Relaxed point defects in La3SnO6 (R-3)

Each is one defect in a periodic cell, named by the atoms that it adds and removes. Nearby atoms may have rearranged, and its site needn't be the most stable one. Unless it was free, the lattice is the bulk crystal's, which may come from another functional.

One interstitial Mg atom (La18MgO36Sn6, charge +2), loosely relaxed in r2SCAN:
61
Lattice="5.1497 -8.9196 0 -5.1497 -8.9196 0 0 0 -11.4401" pbc="T T T"
O -0.947 -9.736 -10.626
O -1.213 -13.568 -10.534
O 1.806 -12.212 -10.493
O 3.438 -8.587 -10.278
O 0.536 -1.573 -10.244
O -4.129 -7.631 -10.091
La 1.598 -3.946 -10.097
La 0.873 -8.294 -10
La -2.587 -5.691 -9.925
La 3.388 -10.842 -9.352
Sn 0.01 -12.17 -9.35
La -1.033 -15.53 -9.089
La -2.652 -9.354 -9.048
O -1.053 -7.247 -8.897
O 1.673 -6.173 -8.912
O -0.549 -4.317 -8.894
O 0.804 -14.023 -8.454
O 1.572 -9.817 -8.42
O -3.124 -11.54 -8.156
Sn 0 -6.01 -7.634
Mg 0.268 -3.09 -7.528
O 3.764 -11.134 -7.002
O -2.42 -9.21 -6.757
O -0.856 -15.677 -6.728
O 0.905 -4.579 -6.36
O 0.732 -7.464 -6.311
O -1.669 -5.742 -6.339
La 1.746 -9.881 -6.18
La 0.998 -14.24 -6.131
La -2.408 -11.374 -5.911
Sn -0.022 -17.56 -5.833
La 2.517 -6.188 -5.254
La -1.41 -7.927 -5.242
O -0.986 -13.202 -5.077
O 1.732 -12.146 -5.062
O -0.402 -10.23 -5.012
La -1.048 -3.71 -5.011
O 3.213 -8.527 -4.716
O -3.864 -7.307 -4.728
O 0.813 -2.237 -4.635
Sn 0.097 -11.86 -3.809
O 1.994 -6.275 -2.915
O -1.222 -7.47 -2.835
O -0.823 -3.964 -2.765
O -1.624 -11.607 -2.673
O 0.66 -13.476 -2.613
O 1.136 -10.608 -2.507
La 2.653 -8.633 -2.341
La -3.579 -6.882 -2.327
La 0.953 -2.343 -2.308
Sn 0.092 -6.153 -1.686
La -1.503 -13.886 -1.536
La -0.978 -9.569 -1.463
La 2.495 -12.297 -1.41
O -0.627 -16.255 -1.311
O -3.48 -9.112 -1.307
O 4.056 -10.264 -1.214
O 0.878 -8.179 -0.917
O 1.735 -3.928 -0.878
O -2.564 -5.614 -0.719
Sn 0.011 -17.809 -0.02

One interstitial Mg atom (La18MgO36Sn6), loosely relaxed in r2SCAN:
61
Lattice="5.1497 -8.9196 0 -5.1497 -8.9196 0 0 0 -11.4401" pbc="T T T"
O -1.179 -13.598 -10.551
O 1.979 -12.221 -10.556
O -0.783 -10.023 -10.64
O 3.506 -8.728 -10.209
O 0.598 -1.619 -10.241
O -4.102 -7.71 -10.12
La 1.547 -3.978 -10.072
La 0.984 -8.425 -9.983
La -2.601 -5.703 -9.98
Sn 0.009 -12.091 -9.466
La 3.592 -11.01 -9.172
La -2.595 -9.392 -9.189
La -0.996 -15.602 -9.069
O -0.658 -4.469 -9.066
O -1.051 -7.384 -8.992
O 1.704 -6.264 -9.006
O -2.465 -11.651 -8.563
O 0.801 -14.222 -8.484
O 1.662 -9.959 -8.44
Sn -0.005 -6.007 -7.78
O 3.979 -10.82 -6.84
O -2.974 -9.393 -6.829
O -0.897 -15.835 -6.54
O 0.561 -7.522 -6.461
O -1.662 -5.731 -6.529
O 1.037 -4.691 -6.535
La -2.346 -11.713 -6.297
La 0.987 -14.22 -6.188
La 1.682 -9.876 -6.185
Mg 0.407 -0.998 -6.118
La -1.529 -8.023 -5.365
La -0.941 -3.766 -5.305
O -0.539 -10.327 -5.186
La 2.302 -6.208 -5.182
O -0.979 -13.214 -5.106
O 1.759 -12.145 -5.12
O 0.986 -2.417 -4.85
O -3.449 -6.924 -4.716
Sn -0.374 -16.816 -4.634
O 2.478 -8.47 -4.608
Sn 0.069 -11.861 -3.872
O -1.17 -7.512 -2.923
O -0.754 -4.038 -2.941
O 1.886 -6.153 -2.83
O -1.61 -11.589 -2.682
O 0.65 -13.405 -2.594
O 1.107 -10.587 -2.573
La 1.015 -2.369 -2.457
La 2.622 -8.548 -2.282
La -3.583 -6.861 -2.32
Sn 0.017 -6.031 -1.746
La -1.49 -13.881 -1.52
La 2.537 -12.261 -1.481
La -0.94 -9.57 -1.5
O 4.13 -10.28 -1.317
O -3.444 -9.146 -1.311
O -0.637 -16.218 -1.109
O 0.879 -8.225 -0.853
O 1.727 -3.855 -0.894
O -2.582 -5.575 -0.796
Sn 0.018 -0.035 -0.031

One interstitial Mg atom (La18MgO36Sn6, charge -2), loosely relaxed in r2SCAN:
61
Lattice="5.1497 -8.9196 0 -5.1497 -8.9196 0 0 0 -11.4401" pbc="T T T"
O -1.651 -14.166 -10.677
O 2.652 -12.262 -10.659
O -0.974 -9.477 -10.732
O 3.537 -8.766 -10.278
O 0.663 -1.616 -10.301
O -4.1 -7.691 -10.197
La 1.562 -4.071 -10.081
La 0.958 -8.343 -10.047
La -2.527 -5.632 -10.011
La 3.688 -10.973 -9.157
La -2.623 -9.316 -9.212
La -1.018 -15.654 -9.105
Sn 0.026 -11.971 -9.032
O -1.098 -7.325 -8.89
O -0.576 -4.457 -8.947
O 1.668 -6.326 -8.837
O 0.792 -14.212 -8.579
O -2.306 -11.688 -8.646
O 1.62 -9.948 -8.532
Sn -0.03 -6.007 -7.695
O 3.943 -10.814 -6.764
O -2.996 -9.456 -6.825
O -0.892 -15.756 -6.544
O -1.696 -5.672 -6.471
O 1.035 -4.681 -6.455
O 0.475 -7.542 -6.367
La 0.932 -14.082 -6.27
La -2.282 -11.732 -6.318
La 1.562 -9.96 -6.233
Mg 0.406 -1.035 -6.072
La -1.608 -8.012 -5.338
La -0.955 -3.757 -5.259
La 2.279 -6.253 -5.199
O -1.021 -13.218 -4.998
O 1.764 -12.141 -5.002
O -0.611 -10.306 -5.044
O -3.506 -6.816 -4.755
O 0.993 -2.418 -4.813
Sn -0.341 -16.765 -4.693
O 2.475 -8.552 -4.699
Sn 0.043 -11.874 -3.783
O -1.22 -7.509 -2.98
O 1.87 -6.182 -2.871
O -0.697 -4.125 -2.916
O -1.616 -11.598 -2.559
O 0.633 -13.42 -2.525
O 1.115 -10.591 -2.539
La 2.66 -8.595 -2.367
La -3.59 -6.834 -2.354
La 1.074 -2.368 -2.445
Sn 0.047 -5.945 -1.773
La -1.531 -13.948 -1.498
La 2.583 -12.261 -1.467
La -0.918 -9.478 -1.547
O 4.181 -10.281 -1.424
O -3.441 -9.144 -1.403
O -0.602 -16.277 -1.235
O 0.991 -8.235 -0.908
O 1.582 -3.975 -0.936
O -2.543 -5.617 -0.834
Sn -5.106 -8.961 -0.103

One interstitial Mg atom (La18MgO36Sn6, charge -4), loosely relaxed in r2SCAN:
61
Lattice="5.1497 -8.9196 0 -5.1497 -8.9196 0 0 0 -11.4401" pbc="T T T"
Sn 5.11 -8.933 -11.423
O 2.698 -12.307 -10.71
O -0.955 -9.562 -10.635
O -1.527 -13.931 -10.382
O 3.412 -8.709 -10.26
La -2.498 -5.684 -10.081
La 1.395 -4.04 -10.141
O 0.47 -1.61 -10.144
La 0.901 -8.344 -10.003
O -4.212 -7.702 -10.049
Sn -0.235 -12.248 -9.473
La -2.691 -9.332 -9.243
La 3.551 -11.002 -9.103
La -1.066 -15.655 -8.98
O -1.129 -7.347 -8.852
O 1.608 -6.304 -8.913
O -0.655 -4.475 -8.893
O -2.437 -11.66 -8.759
O 0.893 -14.288 -8.622
O 1.659 -9.824 -8.398
Sn -0.025 -6.023 -7.666
O -2.977 -9.495 -6.877
O 3.974 -10.859 -6.737
O -0.957 -15.739 -6.532
O 1.096 -4.688 -6.491
La -2.241 -11.782 -6.445
O 0.543 -7.529 -6.359
O -1.663 -5.663 -6.438
La 1.005 -14.099 -6.337
La 1.662 -9.854 -6.148
Mg 0.447 -1.078 -6.109
La -1.633 -8.078 -5.373
O -0.502 -10.412 -5.281
La -0.872 -3.795 -5.198
O -0.953 -13.235 -5.109
O 1.83 -12.162 -5.096
La 2.271 -6.155 -5.036
O 1.1 -2.436 -4.874
O -3.556 -6.811 -4.833
Sn -0.349 -16.801 -4.746
O 2.456 -8.432 -4.569
Sn 0.111 -11.897 -3.887
O -2.044 -8.586 -3.234
O -0.607 -3.75 -2.861
O -1.521 -11.643 -2.688
O 2.227 -6.001 -2.69
O 0.704 -13.426 -2.615
O 1.169 -10.583 -2.64
La 1.179 -2.161 -2.492
La -3.595 -6.964 -2.398
La 2.681 -8.479 -2.254
Sn 0.094 -5.869 -2.003
La 2.608 -12.259 -1.508
La -0.903 -9.623 -1.5
O 4.16 -10.171 -1.39
La -1.366 -13.764 -1.331
O -0.582 -16.179 -1.116
O -3.469 -9.139 -1.057
O 0.901 -8.27 -0.9
O -2.539 -5.685 -0.912
O 1.873 -3.555 -0.844

One interstitial Mg atom (La18MgO36Sn6, charge -3, atomic moments summing to 0.5 μB), loosely relaxed in r2SCAN:
61
Lattice="5.1497 -8.9196 0 -5.1497 -8.9196 0 0 0 -11.4401" pbc="T T T"
Sn 5.121 -8.939 -11.378
O 1.961 -12.219 -10.68
O -1.169 -13.372 -10.502
O -0.728 -10.119 -10.508
O -4.021 -7.639 -10.198
La -2.461 -5.681 -10.246
O 3.551 -8.612 -10.066
O 0.614 -1.545 -10.076
La 1.08 -8.306 -9.981
La 1.62 -3.818 -9.941
Sn 0.018 -11.895 -9.42
La -0.852 -15.417 -9.185
La 3.48 -11.084 -9.172
O -0.587 -4.464 -9.211
La -2.555 -9.238 -9.125
O -0.981 -7.286 -9.134
O 1.793 -6.14 -9.06
O 1.104 -14.226 -8.709
O 1.607 -9.886 -8.484
O -2.378 -11.432 -8.418
Sn 0.072 -5.932 -7.827
O 2.967 -11.878 -7.109
O -0.577 -15.618 -6.898
O -2.86 -8.964 -6.82
O 0.699 -7.482 -6.619
O -1.55 -5.752 -6.588
O 1.124 -4.589 -6.6
La 1.227 -13.858 -6.447
La 1.653 -10.063 -6.176
La -2.542 -11.44 -6.139
Mg -4.463 -8.017 -6.15
La 2.645 -6.282 -5.41
O -1.016 -13.109 -5.268
La -1.331 -7.838 -5.314
La -0.886 -3.752 -5.269
O -0.589 -10.282 -5.16
O -3.512 -6.761 -4.931
O 1.668 -12.166 -4.802
O 2.382 -8.458 -4.65
Sn 4.426 -9.632 -4.614
O 0.995 -2.533 -4.568
Sn -0.097 -11.888 -3.839
O 2.692 -6.21 -3.112
O -1.646 -7.911 -2.98
O -0.891 -3.885 -2.824
O -1.735 -11.606 -2.601
La -3.825 -7.002 -2.61
O 0.474 -13.456 -2.533
O 0.894 -10.556 -2.528
La 2.574 -8.473 -2.322
Sn -0.391 -5.928 -2.26
La 0.874 -2.334 -2.268
La 2.394 -12.154 -1.613
La -1.597 -13.855 -1.454
La -1.021 -9.562 -1.434
O -3.532 -9.181 -1.185
O -2.381 -5.685 -1.195
O -0.672 -16.229 -1.09
O 3.958 -10.295 -1.011
O 0.842 -8.282 -0.812
O 1.548 -3.953 -0.765

One interstitial Mg atom (La18MgO36Sn6, charge -1, atomic moments summing to 0.6 μB), loosely relaxed in r2SCAN:
61
Lattice="5.1497 -8.9196 0 -5.1497 -8.9196 0 0 0 -11.4401" pbc="T T T"
Sn -5.108 -8.924 -11.387
O -1.323 -13.39 -10.602
O 1.95 -12.329 -10.556
O -0.663 -10.015 -10.564
O 3.496 -8.623 -10.173
La 0.994 -8.269 -10.08
O -4.045 -7.653 -10.11
O 0.594 -1.597 -10.138
La -2.478 -5.687 -10.017
La 1.499 -3.942 -10.038
Sn 0.023 -11.902 -9.47
La -0.961 -15.393 -9.298
La 3.516 -10.977 -9.301
La -2.539 -9.345 -9.244
O -0.981 -7.329 -8.929
O 1.686 -6.154 -8.949
O -0.663 -4.409 -8.927
O 0.93 -14.253 -8.559
O 1.561 -9.931 -8.596
O -2.525 -11.569 -8.519
Sn 0.023 -5.961 -7.652
O -0.832 -16.023 -7.009
O 3.985 -10.497 -7.045
O -3.212 -9.125 -7.006
Mg 5.138 -8.903 -6.999
O 0.653 -7.503 -6.394
O -1.66 -5.73 -6.427
O 1.048 -4.648 -6.378
La 1.011 -14.356 -6.299
La -2.635 -11.541 -6.275
La 1.618 -9.793 -6.343
O 1.746 -12.157 -5.619
O -0.684 -10.267 -5.64
La -1.628 -8.016 -5.402
La -0.99 -3.502 -5.416
O -1.045 -13.258 -5.338
La 2.599 -6.348 -5.34
O 0.874 -2.042 -4.657
O 2.819 -8.722 -4.568
O -3.769 -7.085 -4.644
Sn 5.109 -8.929 -4.303
Sn 0.06 -11.834 -4.208
O -1.138 -3.4 -3.173
O -1.569 -8.138 -3.142
O 2.647 -6.267 -3.094
O 0.75 -13.712 -2.309
O -1.975 -11.672 -2.292
La -3.484 -6.965 -2.255
La 0.852 -2.408 -2.246
La 2.646 -8.475 -2.136
Sn -0.008 -5.923 -2.04
O 1.256 -10.226 -1.725
La -1.451 -13.829 -1.562
La 2.391 -12.188 -1.525
La -0.965 -9.698 -1.538
O 4.105 -10.272 -1.054
O -3.4 -9.211 -1.06
O -0.569 -16.186 -1.034
O 0.713 -7.536 -0.875
O -1.879 -5.705 -0.897
O 1.103 -4.427 -0.909

One interstitial Mg atom (La18MgO36Sn6, charge +1, atomic moments summing to 0.6 μB), loosely relaxed in r2SCAN:
61
Lattice="5.1497 -8.9196 0 -5.1497 -8.9196 0 0 0 -11.4401" pbc="T T T"
Sn -5.146 -8.916 -11.407
O -1.411 -13.545 -10.672
O -0.691 -9.841 -10.667
O 2.037 -12.279 -10.624
O 3.482 -8.639 -10.153
O 0.596 -1.595 -10.185
O -4.059 -7.616 -10.149
La 0.986 -8.274 -10.005
La -2.491 -5.66 -9.993
La 1.531 -3.951 -10.001
Sn 0.114 -11.914 -9.489
La -0.954 -15.391 -9.26
La -2.545 -9.352 -9.25
La 3.542 -10.97 -9.247
O -1.011 -7.304 -8.894
O 1.686 -6.162 -8.883
O -0.664 -4.397 -8.901
O 0.902 -14.054 -8.533
O -2.456 -11.577 -8.488
O 1.459 -10.074 -8.535
Sn 0.003 -5.95 -7.617
O -0.756 -15.992 -6.969
O 3.952 -10.493 -6.972
O -3.167 -9.159 -6.959
Mg -5.138 -8.908 -6.981
O 0.62 -7.525 -6.359
O -1.671 -5.695 -6.365
O 1.045 -4.638 -6.34
La 0.997 -14.289 -6.217
La -2.588 -11.551 -6.212
La 1.585 -9.834 -6.22
La -1.638 -8.003 -5.369
La 2.605 -6.342 -5.372
La -0.966 -3.506 -5.362
O -1.023 -13.239 -5.216
O 1.677 -12.105 -5.22
O -0.643 -10.335 -5.222
O 2.891 -8.67 -4.639
O -3.787 -7.072 -4.635
O 0.89 -2.087 -4.63
Sn -5.148 -8.915 -4.317
Sn -0.002 -11.889 -3.925
O -1.606 -7.964 -3.075
O 2.534 -6.328 -3.08
O -0.957 -3.549 -3.068
O 0.658 -13.448 -2.635
O -1.685 -11.676 -2.638
O 1.03 -10.545 -2.63
La 2.605 -8.525 -2.276
La -3.53 -6.911 -2.278
La 0.926 -2.394 -2.269
Sn 0.013 -5.94 -2.047
La -1.529 -13.905 -1.558
La -0.979 -9.564 -1.552
La 2.498 -12.213 -1.548
O -0.595 -16.206 -1.12
O 4.021 -10.258 -1.112
O -3.433 -9.217 -1.122
O 1.237 -4.394 -0.96
O 0.738 -7.79 -0.942
O -1.979 -5.633 -0.924

One interstitial Li atom (La18LiO36Sn6, charge +1), loosely relaxed in r2SCAN:
61
Lattice="5.1497 -8.9196 0 -5.1497 -8.9196 0 0 0 -11.4401" pbc="T T T"
O -0.924 -9.76 -10.628
O -1.196 -13.541 -10.507
O 1.864 -12.198 -10.459
O 0.564 -1.58 -10.32
O 3.463 -8.601 -10.243
O -4.123 -7.63 -10.098
La 0.908 -8.33 -9.972
La 1.564 -3.932 -10.029
La -2.557 -5.696 -9.925
Sn 0.054 -12.162 -9.344
La 3.504 -10.89 -9.23
La -1.019 -15.522 -9.084
La -2.662 -9.367 -9.065
O -1.028 -7.266 -8.9
O 1.687 -6.187 -8.908
O -0.583 -4.358 -8.909
O 0.837 -14.037 -8.453
O 1.613 -9.839 -8.402
O -3.142 -11.528 -8.196
Sn 0.002 -5.981 -7.633
Li 0.279 -3.173 -7.551
O 3.743 -11.128 -6.945
O -2.471 -9.2 -6.777
O -0.857 -15.668 -6.731
O 0.716 -7.48 -6.32
O -1.68 -5.744 -6.345
O 0.95 -4.598 -6.349
La 1.732 -9.896 -6.164
La 0.995 -14.239 -6.127
La -2.504 -11.405 -5.984
Sn -0.027 -17.579 -5.838
La -1.428 -7.944 -5.266
La 2.512 -6.188 -5.263
O -1.02 -13.199 -5.078
O 1.706 -12.158 -5.06
La -1.001 -3.654 -5.108
O -0.455 -10.248 -5.028
O 3.206 -8.536 -4.711
O -3.881 -7.314 -4.728
O 0.822 -2.163 -4.594
Sn 0.059 -11.861 -3.822
O -1.235 -7.484 -2.853
O 2.007 -6.274 -2.917
O -0.862 -3.888 -2.808
O 0.645 -13.463 -2.606
O -1.622 -11.612 -2.619
O 1.11 -10.59 -2.523
La 2.646 -8.619 -2.35
La -3.583 -6.871 -2.333
La 0.938 -2.357 -2.285
Sn 0.092 -6.164 -1.709
La -1.515 -13.871 -1.505
La -0.983 -9.561 -1.461
La 2.498 -12.273 -1.421
O -0.634 -16.238 -1.305
O -3.483 -9.093 -1.321
O 4.049 -10.228 -1.248
O 0.871 -8.147 -0.909
O 1.706 -3.962 -0.849
O -2.557 -5.598 -0.735
Sn -0.001 -17.801 -0.025

One interstitial Li atom (La18LiO36Sn6, charge -1), loosely relaxed in r2SCAN:
61
Lattice="5.1497 -8.9196 0 -5.1497 -8.9196 0 0 0 -11.4401" pbc="T T T"
Sn 0.018 -0.032 -11.426
O 2.556 -12.287 -10.65
O -0.955 -9.62 -10.715
O -1.44 -13.878 -10.597
O 0.662 -1.601 -10.161
O 3.486 -8.746 -10.142
O -4.144 -7.646 -10.05
La 1.553 -3.986 -10.059
La 0.946 -8.45 -9.976
La -2.566 -5.613 -9.974
Sn -0.144 -12.156 -9.784
La 3.616 -11.003 -9.113
La -2.595 -9.302 -9.148
La -1.038 -15.598 -9.045
O -1.068 -7.329 -8.951
O 1.683 -6.318 -8.967
O -0.57 -4.457 -8.996
O -1.963 -11.723 -8.666
O 0.642 -13.83 -8.543
O 1.405 -10.215 -8.492
Sn 0.002 -6.008 -7.735
O 3.872 -10.815 -6.78
O -2.884 -9.441 -6.826
O -0.846 -15.836 -6.555
O 1.09 -4.676 -6.551
O -1.685 -5.701 -6.53
O 0.554 -7.535 -6.437
La -2.364 -11.675 -6.264
La 0.979 -14.179 -6.184
La 1.655 -9.908 -6.192
Li 0.427 -1.11 -6.133
La -1.566 -8.032 -5.38
La -0.908 -3.692 -5.322
La 2.338 -6.218 -5.191
O -0.99 -13.198 -5.089
O 1.722 -12.151 -5.094
O -0.551 -10.331 -5.125
O 1.027 -2.463 -4.811
Sn -0.312 -16.93 -4.714
O -3.458 -6.889 -4.741
O 2.492 -8.494 -4.642
Sn 0.06 -11.863 -3.817
O -0.764 -3.953 -2.965
O -1.188 -7.521 -2.933
O 1.861 -6.18 -2.851
O 0.614 -13.425 -2.558
O -1.623 -11.599 -2.627
O 1.114 -10.585 -2.535
La 1.003 -2.352 -2.46
La 2.66 -8.587 -2.316
La -3.645 -6.876 -2.337
Sn 0.026 -6.114 -1.734
La -1.557 -13.918 -1.536
La 2.601 -12.294 -1.492
La -0.96 -9.517 -1.531
O 4.148 -10.254 -1.294
O -3.469 -9.132 -1.293
O -0.654 -16.253 -1.107
O 0.915 -8.15 -0.877
O 1.674 -3.859 -0.854
O -2.628 -5.656 -0.778

One interstitial Li atom (La18LiO36Sn6, atomic moments summing to 0.6 μB), loosely relaxed in r2SCAN:
61
Lattice="5.1497 -8.9196 0 -5.1497 -8.9196 0 0 0 -11.4401" pbc="T T T"
O 2.542 -12.297 -10.655
O -0.963 -9.614 -10.709
O -1.457 -13.88 -10.57
O 3.467 -8.723 -10.18
O 0.646 -1.583 -10.155
O -4.161 -7.624 -10.086
La 0.93 -8.435 -9.968
La -2.568 -5.611 -9.968
La 1.535 -3.971 -10.02
Sn -0.162 -12.15 -9.77
La -2.608 -9.288 -9.152
La 3.596 -10.991 -9.13
La -1.044 -15.596 -9.044
O -0.588 -4.447 -8.956
O -1.073 -7.323 -8.918
O 1.677 -6.313 -8.934
O -1.971 -11.707 -8.64
O 0.635 -13.833 -8.536
O 1.399 -10.194 -8.481
Sn -0.001 -6.001 -7.709
O 3.864 -10.763 -6.783
O -2.908 -9.425 -6.822
O -0.822 -15.834 -6.512
O -1.681 -5.711 -6.482
O 1.09 -4.675 -6.509
O 0.57 -7.523 -6.391
Li 0.45 -1.19 -6.301
La 1.014 -14.158 -6.2
La -2.345 -11.662 -6.238
La 1.635 -9.892 -6.191
La -1.564 -8.02 -5.372
La -0.907 -3.665 -5.317
La 2.352 -6.206 -5.197
O -0.985 -13.246 -5.069
O 1.716 -12.139 -5.095
O -0.558 -10.336 -5.116
Sn -0.26 -17.081 -4.87
O 1.012 -2.393 -4.826
O -3.542 -6.926 -4.732
O 2.608 -8.486 -4.647
Sn 0.061 -11.881 -3.809
O -1.204 -7.538 -2.953
O -0.767 -3.907 -2.989
O 1.945 -6.211 -2.861
O 0.619 -13.452 -2.558
O -1.624 -11.619 -2.625
O 1.108 -10.588 -2.536
La 1.006 -2.365 -2.444
La 2.636 -8.609 -2.295
La -3.619 -6.871 -2.32
Sn 0.042 -6.142 -1.753
La -1.558 -13.899 -1.498
La 2.606 -12.299 -1.499
La -0.977 -9.536 -1.527
O 4.143 -10.254 -1.298
O -3.474 -9.132 -1.306
O -0.653 -16.255 -1.188
O 0.88 -8.13 -0.883
O -2.54 -5.674 -0.787
O 1.663 -3.866 -0.826
Sn 0.011 -0.021 -0.004

One interstitial Fe atom (FeLa18O36Sn6, charge +2, atomic moments summing to 3.9 μB), loosely relaxed in r2SCAN:
61
Lattice="5.1497 -8.9196 0 -5.1497 -8.9196 0 0 0 -11.4401" pbc="T T T"
O -0.774 -9.725 -10.705
O -1.273 -13.49 -10.609
O 1.98 -12.247 -10.552
O 3.463 -8.638 -10.266
O 0.598 -1.615 -10.267
O -4.087 -7.62 -10.181
La 0.942 -8.282 -9.994
La -2.51 -5.66 -9.972
La 1.517 -3.947 -9.979
Sn 0.078 -12.095 -9.441
La -0.988 -15.486 -9.25
La 3.547 -10.917 -9.254
La -2.582 -9.347 -9.277
O 1.692 -6.158 -8.86
O -0.659 -4.38 -8.878
O -1.029 -7.305 -8.832
O 0.806 -14.059 -8.524
O -2.554 -11.554 -8.468
O 1.605 -9.892 -8.465
Sn -0.004 -5.94 -7.597
O -0.736 -16.101 -6.935
O 4.038 -10.431 -6.912
O -3.267 -9.145 -6.916
Fe -5.136 -8.921 -6.877
O 0.628 -7.497 -6.3
O -1.69 -5.685 -6.336
O 1.04 -4.644 -6.292
La 1.005 -14.297 -6.2
La -2.602 -11.572 -6.21
La 1.589 -9.803 -6.213
La -1.626 -8.019 -5.382
La 2.596 -6.329 -5.358
O 1.674 -12.114 -5.266
O -0.648 -10.344 -5.253
La -0.976 -3.498 -5.335
O -1.033 -13.269 -5.229
O 3.004 -8.628 -4.671
O -3.855 -7.172 -4.7
O 0.886 -2.009 -4.663
Sn -5.11 -8.916 -4.283
Sn 0.005 -11.891 -3.949
O -1.595 -7.973 -3.129
O -0.956 -3.495 -3.084
O 2.359 -6.306 -3.024
O 0.67 -13.456 -2.695
O 1.046 -10.549 -2.665
O -1.669 -11.703 -2.65
La 2.638 -8.601 -2.275
La -3.482 -6.899 -2.264
La 0.933 -2.416 -2.263
Sn 0.287 -5.998 -2.115
La -0.979 -9.559 -1.581
La -1.457 -13.91 -1.539
La 2.498 -12.246 -1.524
O -0.595 -16.211 -1.208
O 4.036 -10.272 -1.16
O -3.441 -9.215 -1.194
O 0.799 -7.802 -0.989
O 1.355 -4.423 -0.948
O -2.246 -5.579 -0.822
Sn -5.138 -8.918 -0.027

One interstitial Fe atom (FeLa18O36Sn6, charge +4, atomic moments summing to 3.8 μB), loosely relaxed in r2SCAN:
61
Lattice="5.1497 -8.9196 0 -5.1497 -8.9196 0 0 0 -11.4401" pbc="T T T"
O -0.844 -9.694 -10.782
O -1.274 -13.637 -10.556
O 1.872 -12.313 -10.598
O 0.626 -1.658 -10.591
O 3.476 -8.677 -10.416
O -4.079 -7.648 -10.305
La 0.947 -8.328 -10
La -2.498 -5.727 -9.986
La 1.497 -3.986 -9.949
Sn 0.049 -12.245 -9.464
La 3.546 -10.963 -9.329
La -2.583 -9.344 -9.32
La -0.975 -15.635 -9.091
O -0.662 -4.482 -9.026
O -1.045 -7.355 -8.888
O 1.716 -6.231 -8.904
O 0.796 -14.062 -8.53
O 1.657 -9.969 -8.469
O -3.403 -11.339 -8.194
Sn 0.007 -6 -7.67
Fe 0.565 -1.255 -7.16
O 3.97 -10.802 -6.969
O -2.95 -9.188 -6.816
O -0.762 -15.817 -6.644
O 0.64 -7.551 -6.361
O -1.661 -5.721 -6.394
O 1.031 -4.701 -6.403
La 1.044 -14.171 -6.167
La 1.678 -9.845 -6.197
La -2.386 -11.601 -6.02
La -1.515 -7.962 -5.358
Sn -0.109 -17.358 -5.33
La 2.442 -6.188 -5.26
La -0.859 -3.67 -5.259
O -0.934 -13.248 -4.986
O 1.77 -12.098 -5.03
O -0.528 -10.284 -5.019
O 2.974 -8.447 -4.615
O -3.783 -7.065 -4.618
O 1.065 -2.487 -4.546
Sn 0.098 -11.868 -3.75
O -1.139 -7.34 -3.026
O 1.881 -6.159 -2.963
O -0.701 -4.206 -2.908
O -1.602 -11.687 -2.47
O 1.105 -10.522 -2.47
O 0.727 -13.428 -2.445
La 2.539 -8.525 -2.299
La -3.466 -6.779 -2.312
La 1.05 -2.465 -2.278
Sn 0.033 -5.929 -1.909
La -0.985 -9.44 -1.582
La -1.539 -13.947 -1.474
La 2.612 -12.22 -1.495
O 4.075 -10.252 -1.482
O -3.438 -9.088 -1.485
O -0.605 -16.225 -1.444
O 0.7 -7.667 -0.906
O -1.805 -5.652 -0.823
O 1.227 -4.512 -0.843
Sn -5.134 -8.917 -0.204

One interstitial Fe atom (FeLa18O36Sn6, atomic moments summing to 2.3 μB), loosely relaxed in r2SCAN:
61
Lattice="5.1497 -8.9196 0 -5.1497 -8.9196 0 0 0 -11.4401" pbc="T T T"
O 2.471 -12.188 -10.735
O -1.596 -14.041 -10.619
O -0.859 -9.757 -10.618
O 0.667 -1.612 -10.312
O 3.472 -8.714 -10.214
O -4.152 -7.595 -10.21
La 0.982 -8.302 -10.006
La -2.62 -5.55 -10.007
La 1.633 -3.988 -9.952
Sn -0.087 -11.644 -9.773
La 3.634 -10.963 -9.269
La -2.679 -9.215 -9.215
La -0.967 -15.578 -9.011
O -1.113 -7.274 -8.953
O -0.598 -4.397 -8.997
O 1.656 -6.256 -8.864
O -1.986 -11.55 -8.612
O 1.234 -10.304 -8.604
O 0.785 -14.112 -8.45
Sn -0.053 -5.95 -7.711
O 3.813 -10.649 -6.858
O -3.068 -9.278 -6.86
Fe 0.291 -0.898 -6.824
O 1.044 -4.606 -6.503
O -0.876 -15.77 -6.438
O 0.546 -7.501 -6.437
O -1.646 -5.614 -6.407
La 0.993 -14.12 -6.181
La -2.471 -11.595 -6.225
La 1.534 -9.843 -6.23
La -1.597 -7.963 -5.372
La -0.881 -3.581 -5.287
O -0.618 -10.31 -5.168
La 2.344 -6.173 -5.232
O -1.051 -13.173 -5.097
O 1.727 -12.043 -5.104
Sn -0.249 -17.17 -4.928
O -3.622 -6.939 -4.777
O 2.553 -8.487 -4.707
O 1.029 -2.424 -4.63
Sn 0.005 -11.851 -3.84
O -1.436 -7.787 -3.099
O 2.016 -6.14 -2.873
O -0.676 -4.064 -2.928
O 0.621 -13.442 -2.645
O 1.074 -10.555 -2.61
O -1.616 -11.596 -2.529
La -3.562 -6.899 -2.372
La 1.069 -2.317 -2.358
La 2.632 -8.573 -2.344
Sn 0.19 -5.699 -1.727
La 2.553 -12.261 -1.562
La -0.911 -9.447 -1.561
La -1.476 -13.926 -1.447
O 4.136 -10.24 -1.369
O -0.636 -16.249 -1.277
O -3.433 -9.121 -1.273
O 1.47 -4.103 -0.866
O 0.994 -8.279 -0.81
O -2.567 -5.583 -0.845
Sn -0.001 -17.828 -0.07
